Relaxed structures from a DFT study of Cu on Ga's site at the Ga core of the 30° Shockley partial in GaAs (F-43m)

They can include metastable forms and reference structures, such as a clean host or a free molecule. Learned potentials proposed many of the starting structures, and made any amorphous part.

The defect in the perfect supercell (As288CuGa287, charge +2), relaxed in r2SCAN:
576
Lattice="20.8284 -19.6372 0 20.8284 19.6372 0 0 0 16.0337" pbc="T T T"
As 20.826 -17.185 -0.001
Ga 23.143 -16.369 0.001
As 23.141 -13.913 0.002
Ga 18.516 -13.094 0
Ga 25.457 -13.096 0.004
As 18.515 -10.637 0
As 25.453 -10.642 0.006
Ga 13.887 -9.821 -0.001
Ga 20.83 -9.819 0.002
Ga 27.77 -9.822 0.007
As 13.887 -7.364 0
As 20.83 -7.364 0.003
As 27.766 -7.37 0.012
Ga 16.201 -6.546 0.001
Ga 23.146 -6.546 0.004
As 9.257 -4.094 0
As 16.201 -4.09 0.002
As 23.145 -4.092 0.003
As 30.093 -4.107 0.003
Ga 11.571 -3.275 0
Ga 18.515 -3.272 0.002
Ga 25.461 -3.277 0.002
As 4.626 -0.821 0
As 11.571 -0.818 0.002
As 18.515 -0.816 0.002
As 25.459 -0.822 0.001
Ga 6.942 -0.004 0.001
Ga 13.884 0 0.002
Ga 20.829 0.001 0.001
Ga 27.774 -0.006 -0.002
As 27.772 2.45 -0.002
As 6.941 2.452 0.003
As 13.884 2.458 0.003
As 20.828 2.455 0.001
Ga 9.256 3.269 0.004
Ga 16.198 3.277 0
Ga 23.143 3.272 -0.001
As 9.255 5.726 0.006
As 16.196 5.736 -0.001
Ga 11.569 6.546 0.006
Ga 18.512 6.55 -0.001
As 11.569 9.005 0.007
Ga 13.876 9.858 0.008
Ga 19.671 -16.366 2.003
As 19.671 -13.911 2.004
As 26.612 -13.914 2.009
Ga 15.044 -13.094 2.002
Ga 21.986 -13.094 2.006
As 15.044 -10.637 2.003
As 21.984 -10.639 2.007
As 28.926 -10.64 2.011
Ga 10.414 -9.823 2.002
Ga 17.359 -9.819 2.005
Ga 24.3 -9.821 2.01
As 10.415 -7.367 2.003
As 17.359 -7.363 2.006
As 24.299 -7.367 2.011
As 31.24 -7.363 2.017
Ga 33.571 -6.573 1.996
Ga 12.729 -6.548 2.003
Ga 19.674 -6.544 2.007
Ga 26.614 -6.548 2.014
As 5.783 -4.095 2.002
As 12.729 -4.092 2.005
As 19.673 -4.09 2.007
As 26.617 -4.095 2.008
As 33.552 -4.107 1.999
Ga 8.098 -3.277 2.003
Ga 15.043 -3.273 2.005
Ga 21.988 -3.273 2.007
Ga 28.934 -3.283 2.002
Ga 35.862 -3.282 1.994
As 1.153 -0.821 2.002
As 8.098 -0.821 2.006
As 15.042 -0.817 2.006
As 21.987 -0.819 2.006
As 28.931 -0.826 2.003
As 35.87 -0.824 1.999
Ga 3.469 -0.003 2.004
Ga 10.412 -0.003 2.006
Ga 17.356 0.002 2.005
Ga 24.301 -0.002 2.004
Ga 31.246 -0.016 1.998
Ga 38.183 -0.003 2
As 31.246 2.445 1.998
As 3.469 2.451 2.005
As 10.412 2.453 2.008
As 17.356 2.458 2.005
As 24.3 2.452 2.004
As 38.185 2.453 2.002
Ga 5.784 3.269 2.007
Ga 12.726 3.271 2.007
Ga 19.671 3.274 2.004
Ga 26.615 3.269 2.002
Ga 33.558 3.267 2.001
As 12.726 5.728 2.01
As 19.67 5.729 2.002
As 26.615 5.724 2.002
As 33.558 5.724 2.001
Ga 8.097 6.543 2.01
Ga 15.037 6.548 2.004
Ga 21.985 6.545 2.002
Ga 28.928 6.54 2.001
As 15.037 9.005 2.006
As 21.983 8.999 1.999
As 28.93 8.996 2.001
Ga 10.412 9.82 2.011
Ga 17.349 9.821 1.999
Ga 24.298 9.816 2
As 17.336 12.274 1.987
As 24.296 12.27 1.998
Ga 19.657 13.092 1.99
Ga 26.611 13.088 2
As 19.663 15.544 1.997
Ga 21.981 16.363 1.999
As 20.827 -17.184 4.007
Ga 23.142 -16.367 4.009
As 16.201 -13.91 4.007
As 23.141 -13.912 4.01
Ga 18.515 -13.092 4.008
Ga 25.456 -13.095 4.012
As 11.573 -10.639 4.006
As 18.515 -10.636 4.009
As 25.456 -10.641 4.013
Ga 13.887 -9.82 4.007
Ga 20.83 -9.819 4.011
Ga 27.77 -9.822 4.015
As 13.888 -7.364 4.009
As 20.83 -7.364 4.013
As 27.77 -7.368 4.018
Ga 30.085 -6.552 4.018
Ga 9.256 -6.55 4.006
Ga 16.202 -6.545 4.01
Ga 23.145 -6.545 4.014
As 9.256 -4.095 4.008
As 16.201 -4.089 4.011
As 23.145 -4.092 4.013
As 30.087 -4.096 4.012
As 37.024 -4.093 4.001
Ga 4.626 -3.276 4.006
Ga 11.57 -3.275 4.009
Ga 18.515 -3.271 4.011
Ga 25.46 -3.275 4.011
Ga 32.402 -3.281 4
As 4.626 -0.822 4.008
As 11.57 -0.82 4.011
As 18.514 -0.815 4.011
As 25.459 -0.821 4.01
As 32.401 -0.824 4.005
As 39.34 -0.82 4.004
Ga -0.002 -0.002 4.007
Ga 6.941 -0.003 4.01
Ga 13.884 -0.001 4.01
Ga 20.829 0.001 4.01
Ga 27.773 -0.006 4.007
Ga 34.715 -0.004 4.003
As 27.773 2.449 4.006
As 6.941 2.451 4.011
As 13.884 2.455 4.012
As 20.828 2.455 4.009
As 34.715 2.452 4.005
Ga 9.254 3.27 4.012
Ga 16.197 3.273 4.008
Ga 23.143 3.272 4.008
Ga 30.087 3.264 4.004
Ga 37.029 3.272 4.006
As 9.255 5.725 4.014
As 16.198 5.729 4.009
As 23.142 5.726 4.006
As 30.088 5.721 4.004
Ga 11.569 6.545 4.014
Ga 18.512 6.546 4.006
Ga 25.457 6.542 4.006
Ga 32.401 6.542 4.005
As 11.569 8.999 4.015
As 18.511 9.001 4.004
As 25.457 8.997 4.005
Ga 13.884 9.817 4.013
Ga 20.826 9.819 4.002
Ga 27.771 9.813 4.005
As 13.884 12.269 4.018
As 20.82 12.272 3.997
As 27.77 12.269 4.005
Ga 16.194 13.089 3.998
Ga 23.137 13.091 3.999
As 23.138 15.544 4.004
Ga 18.509 16.363 4.003
Ga 19.672 -16.365 6.011
As 19.672 -13.91 6.012
As 26.614 -13.912 6.016
Ga 15.045 -13.091 6.01
Ga 21.986 -13.092 6.014
As 15.045 -10.636 6.012
As 21.986 -10.638 6.015
As 28.929 -10.639 6.019
Ga 10.415 -9.822 6.01
Ga 17.36 -9.817 6.013
Ga 24.301 -9.82 6.017
As 10.414 -7.367 6.011
As 17.36 -7.362 6.015
As 24.302 -7.366 6.019
As 31.242 -7.365 6.024
Ga 12.728 -6.547 6.012
Ga 19.675 -6.543 6.016
Ga 26.617 -6.548 6.021
Ga 33.556 -6.547 6.011
As 5.783 -4.095 6.01
As 12.728 -4.092 6.014
As 19.673 -4.089 6.016
As 26.617 -4.094 6.018
As 33.556 -4.092 6.009
Ga 8.098 -3.276 6.011
Ga 15.042 -3.272 6.014
Ga 21.988 -3.272 6.016
Ga 28.932 -3.277 6.015
Ga 35.871 -3.276 6.006
As 1.156 -0.819 6.01
As 8.098 -0.822 6.013
As 15.041 -0.816 6.016
As 21.987 -0.818 6.015
As 28.931 -0.822 6.013
As 35.871 -0.82 6.008
Ga 3.47 -0.002 6.012
Ga 10.412 -0.002 6.014
Ga 17.355 0.002 6.015
Ga 24.302 -0.002 6.014
Ga 31.244 -0.005 6.008
Ga 38.185 -0.001 6.008
As 3.471 2.452 6.013
As 10.412 2.452 6.016
As 17.355 2.459 6.016
As 24.301 2.452 6.013
As 31.245 2.451 6.01
As 38.186 2.454 6.01
Ga 5.784 3.27 6.015
Ga 12.726 3.272 6.016
Ga 19.671 3.274 6.013
Ga 26.615 3.268 6.011
Ga 33.559 3.271 6.008
As 12.727 5.727 6.018
As 19.67 5.728 6.011
As 26.615 5.723 6.01
As 33.559 5.727 6.01
Ga 8.099 6.544 6.017
Ga 15.041 6.544 6.015
Ga 21.985 6.545 6.01
Ga 28.929 6.539 6.009
As 15.043 8.997 6.016
As 21.984 8.999 6.008
As 28.93 8.995 6.01
Ga 10.415 9.817 6.02
Ga 17.355 9.819 6.008
Ga 24.298 9.817 6.008
As 17.359 12.273 6.002
As 24.296 12.27 6.005
Ga 19.671 13.092 6.004
Ga 26.611 13.088 6.007
As 19.669 15.546 6.006
Ga 21.983 16.364 6.009
As 20.829 -17.183 8.015
Ga 23.143 -16.365 8.017
As 16.202 -13.908 8.014
As 23.143 -13.911 8.018
Ga 18.517 -13.091 8.016
Ga 25.458 -13.093 8.019
As 11.573 -10.638 8.015
As 18.517 -10.635 8.018
As 25.459 -10.639 8.021
Ga 13.887 -9.819 8.015
Ga 20.832 -9.817 8.018
Ga 27.774 -9.821 8.023
As 13.887 -7.364 8.017
As 20.834 -7.363 8.022
As 27.778 -7.366 8.027
Ga 9.255 -6.549 8.014
Ga 16.201 -6.544 8.018
Ga 23.151 -6.544 8.023
Ga 30.095 -6.549 8.032
As 9.255 -4.094 8.017
As 16.2 -4.089 8.019
As 23.147 -4.091 8.022
As 30.09 -4.094 8.022
As 37.028 -4.092 8.01
Ga 4.627 -3.275 8.014
Ga 11.569 -3.275 8.017
Ga 18.514 -3.27 8.019
Ga 25.462 -3.274 8.021
Ga 32.405 -3.276 8.014
As 4.628 -0.821 8.016
As 11.57 -0.819 8.019
As 18.514 -0.815 8.02
As 25.459 -0.821 8.02
As 32.403 -0.82 8.013
As 39.343 -0.818 8.012
Ga 0 0 8.014
Ga 6.942 -0.002 8.017
Ga 13.883 0.001 8.02
Ga 20.829 0.001 8.018
Ga 27.774 -0.005 8.018
Ga 34.716 -0.001 8.011
As 6.942 2.452 8.019
As 13.884 2.457 8.021
As 20.828 2.456 8.018
As 27.773 2.45 8.017
As 34.716 2.455 8.012
Ga 9.256 3.272 8.019
Ga 16.197 3.276 8.021
Ga 23.143 3.272 8.016
Ga 30.087 3.266 8.014
Ga 37.03 3.273 8.013
As 9.257 5.727 8.021
As 16.198 5.732 8.022
As 23.142 5.726 8.015
As 30.088 5.723 8.015
Ga 11.57 6.548 8.021
Ga 18.513 6.547 8.016
Ga 25.457 6.543 8.014
Ga 32.401 6.543 8.013
As 11.572 9.002 8.025
As 18.514 9 8.013
As 25.456 8.997 8.013
Ga 13.887 9.82 8.018
Ga 20.827 9.819 8.012
Ga 27.77 9.814 8.013
As 13.89 12.273 8.003
As 20.83 12.272 8.008
As 27.769 12.269 8.014
Ga 16.201 13.089 8.004
Ga 23.143 13.091 8.01
As 23.142 15.544 8.012
Ga 18.513 16.364 8.01
Ga 19.674 -16.364 10.018
As 19.674 -13.908 10.02
As 26.615 -13.911 10.023
Ga 15.045 -13.093 10.018
Ga 21.989 -13.091 10.021
As 15.045 -10.636 10.02
As 21.989 -10.636 10.024
As 28.932 -10.636 10.027
Ga 17.36 -9.818 10.021
Ga 24.306 -9.819 10.024
As 10.414 -7.366 10.02
As 17.359 -7.362 10.023
As 24.31 -7.365 10.03
As 31.261 -7.358 10.037
Ga 33.597 -6.562 10.027
Ga 12.727 -6.548 10.02
Ga 19.674 -6.544 10.023
Ga 26.631 -6.546 10.032
As 5.784 -4.094 10.019
As 12.728 -4.091 10.022
As 19.673 -4.089 10.024
As 26.622 -4.093 10.028
As 33.558 -4.098 10.017
Ga 8.098 -3.276 10.02
Ga 15.041 -3.273 10.023
Ga 21.988 -3.272 10.024
Ga 28.94 -3.28 10.028
Ga 35.87 -3.275 10.016
As 1.157 -0.819 10.018
As 8.099 -0.82 10.022
As 15.042 -0.816 10.024
As 21.987 -0.818 10.023
As 28.932 -0.824 10.024
As 35.873 -0.818 10.015
Ga 3.472 -0.001 10.019
Ga 10.413 -0.001 10.023
Ga 17.355 0.003 10.024
Ga 24.301 -0.002 10.023
Ga 31.246 -0.01 10.018
Ga 38.187 0.001 10.015
As 31.246 2.45 10.02
As 3.472 2.453 10.021
As 10.414 2.456 10.024
As 17.356 2.459 10.025
As 24.3 2.453 10.021
As 38.188 2.456 10.017
Ga 5.787 3.271 10.022
Ga 12.726 3.276 10.025
Ga 19.671 3.275 10.022
Ga 26.615 3.269 10.02
Ga 33.559 3.27 10.016
As 12.727 5.735 10.028
As 19.67 5.729 10.022
As 26.614 5.724 10.019
As 33.559 5.727 10.018
Ga 8.101 6.546 10.025
Ga 21.985 6.546 10.019
Ga 28.928 6.54 10.018
Ga 15.038 6.556 10.027
As 15.038 9.015 10.03
As 21.984 9 10.018
As 28.929 8.996 10.019
Ga 10.419 9.825 10.031
Ga 17.353 9.822 10.015
Ga 24.298 9.817 10.017
Ga 31.242 9.815 10.018
As 17.363 12.275 10.006
As 24.297 12.271 10.017
Ga 19.673 13.093 10.011
Ga 26.611 13.088 10.018
As 19.671 15.546 10.014
Ga 21.986 16.365 10.016
As 20.829 -17.183 12.023
Ga 23.146 -16.366 12.025
As 16.202 -13.909 12.023
As 23.144 -13.91 12.026
Ga 18.518 -13.092 12.024
Ga 25.461 -13.093 12.028
As 11.572 -10.639 12.023
As 18.516 -10.636 12.025
As 25.46 -10.638 12.03
Ga 13.887 -9.821 12.023
Ga 20.832 -9.818 12.026
Ga 27.779 -9.818 12.032
As 13.886 -7.364 12.025
As 20.831 -7.363 12.028
As 27.794 -7.365 12.041
Ga 9.255 -6.549 12.024
Ga 16.2 -6.546 12.026
Ga 23.148 -6.545 12.029
As 9.256 -4.093 12.025
As 16.2 -4.09 12.027
As 23.146 -4.092 12.029
As 30.102 -4.099 12.033
As 37.025 -4.097 12.018
Ga 4.628 -3.275 12.023
Ga 11.57 -3.275 12.026
Ga 18.514 -3.271 12.027
Ga 25.462 -3.276 12.031
Ga 32.429 -3.294 12.043
As 4.628 -0.82 12.024
As 11.571 -0.818 12.027
As 18.514 -0.816 12.028
As 25.459 -0.821 12.027
As 32.406 -0.825 12.024
As 39.342 -0.819 12.02
Ga 0.003 -0.001 12.021
Ga 6.943 -0.002 12.026
Ga 13.884 0.001 12.028
Ga 20.829 0.001 12.027
Ga 27.774 -0.006 12.027
Ga 34.716 -0.003 12.019
As 6.944 2.455 12.027
As 13.885 2.459 12.029
As 20.828 2.455 12.026
As 27.772 2.45 12.025
As 34.716 2.456 12.021
Ga 9.258 3.273 12.028
Ga 16.197 3.279 12.029
Ga 23.143 3.272 12.025
Ga 30.086 3.265 12.023
Ga 37.032 3.271 12.021
As 9.259 5.732 12.03
As 16.197 5.738 12.03
As 23.142 5.727 12.024
As 30.087 5.723 12.023
Ga 25.456 6.543 12.023
Ga 32.4 6.541 12.022
Ga 11.572 6.559 12.032
Ga 18.512 6.551 12.025
As 11.575 9.02 12.04
As 18.509 9.005 12.024
As 25.456 8.998 12.022
Ga 20.823 9.819 12.021
Ga 27.77 9.814 12.022
Ga 13.882 9.88 12.028
As 20.822 12.274 12.02
As 27.77 12.27 12.023
Ga 16.165 13.078 11.993
Ga 23.138 13.09 12.021
As 23.14 15.544 12.022
Ga 18.511 16.363 12.016
Ga 30.135 -6.56 12.068
As 13.841 12.337 12.08
Ga 19.673 -16.368 14.028
As 19.671 -13.911 14.029
As 26.615 -13.91 14.033
Ga 15.045 -13.094 14.027
Ga 21.988 -13.094 14.03
As 15.044 -10.637 14.028
As 21.986 -10.638 14.032
As 28.929 -10.634 14.038
Ga 17.359 -9.819 14.029
Ga 24.303 -9.82 14.033
Ga 31.244 -9.785 14.043
As 10.415 -7.366 14.028
As 17.358 -7.363 14.03
As 24.304 -7.366 14.034
Cu 33.57 -6.562 14.019
Ga 12.728 -6.548 14.029
Ga 19.674 -6.545 14.032
Ga 26.624 -6.55 14.036
As 33.56 -4.183 14.019
As 5.784 -4.094 14.028
As 12.729 -4.091 14.031
As 19.673 -4.09 14.032
As 26.62 -4.095 14.034
Ga 8.099 -3.276 14.029
Ga 15.042 -3.273 14.031
Ga 21.987 -3.273 14.032
Ga 28.941 -3.285 14.034
Ga 35.841 -3.291 14.013
As 1.155 -0.82 14.027
As 8.099 -0.82 14.031
As 15.043 -0.816 14.032
As 21.987 -0.819 14.031
As 28.932 -0.826 14.03
As 35.868 -0.823 14.023
Ga 3.472 -0.003 14.028
Ga 10.414 -0.002 14.031
Ga 17.356 0.002 14.031
Ga 24.301 -0.002 14.03
Ga 31.247 -0.014 14.027
Ga 38.186 -0.007 14.024
As 31.245 2.448 14.027
As 3.471 2.453 14.03
As 10.414 2.456 14.033
As 17.356 2.459 14.031
As 24.3 2.453 14.029
As 38.184 2.452 14.026
Ga 5.788 3.27 14.031
Ga 12.727 3.275 14.033
Ga 19.671 3.275 14.03
Ga 26.614 3.269 14.028
Ga 33.558 3.267 14.026
As 12.726 5.736 14.035
As 19.67 5.73 14.029
As 26.614 5.724 14.027
As 33.558 5.725 14.027
Ga 8.104 6.545 14.035
Ga 21.984 6.546 14.027
Ga 28.928 6.54 14.026
Ga 15.037 6.563 14.032
As 15.027 9.025 14.032
As 21.983 9.001 14.026
As 28.929 8.996 14.027
Ga 17.345 9.828 14.026
Ga 24.297 9.816 14.026
Ga 31.242 9.815 14.027
As 17.33 12.281 14.016
As 24.297 12.271 14.025
Ga 19.653 13.09 14.021
Ga 26.612 13.088 14.027
As 19.664 15.545 14.023
Ga 21.983 16.363 14.025
As 31.327 -7.335 14.069
As 16.2 -13.912 16.031
As 11.573 -10.639 16.031
Ga 30.096 -6.572 16.023
Ga 9.256 -6.549 16.032
As 37.012 -4.098 16.02
Ga 4.627 -3.276 16.031
Ga 32.422 -3.314 15.999
As 32.404 -0.838 16.025
As 39.338 -0.822 16.03
Ga 34.713 -0.011 16.028
As 34.714 2.45 16.029
Ga 30.086 3.265 16.031
Ga 37.029 3.268 16.031
As 23.142 5.726 16.032
As 30.087 5.722 16.03
Ga 25.456 6.543 16.031
Ga 32.4 6.541 16.031
As 18.508 9.004 16.029
As 25.456 8.998 16.03
Ga 20.823 9.818 16.029
Ga 27.77 9.814 16.03
As 13.804 12.307 15.984
As 20.818 12.273 16.024
As 27.771 12.27 16.031
Ga 16.138 13.079 16.012
Ga 23.136 13.09 16.027
As 23.138 15.544 16.03
Ga 18.503 16.359 16.025
Ga 20.827 19.633 16.031
